Relaxed structures from a DFT study of gaseous VO(NH2); name: amidooxovanadium

They can include metastable forms and fragments. An ion may have rearranged or come apart. Learned potentials proposed many of the starting structures.

The neutral form of VO(NH2) (2 H, 1 N, 1 O and 1 V atoms, triplet), relaxed in ωB97X-D3(BJ):
5
pbc="F F F"
V 0.194 -0.2 -1.148
O 1.026 -1.374 -1.812
N -0.307 0.405 0.618
H -0.869 1.212 0.856
H -0.044 -0.043 1.486

The cation of VO(NH2) (2 H, 1 N, 1 O and 1 V atoms, charge +1, doublet), relaxed in ωB97X-D3(BJ):
5
pbc="F F F"
V 0.341 0.002 -1.184
O 0.938 -1.398 -1.263
N -0.296 0.406 0.45
H -0.743 1.257 0.784
H -0.239 -0.266 1.212

The anion of VO(NH2) (2 H, 1 N, 1 O and 1 V atoms, charge -1, quartet), relaxed in ωB97X-D3(BJ):
5
pbc="F F F"
V 0.256 -0.241 -1.162
O 1.123 -1.527 -1.673
N -0.335 0.439 0.599
H -0.877 1.287 0.721
H -0.167 0.043 1.514
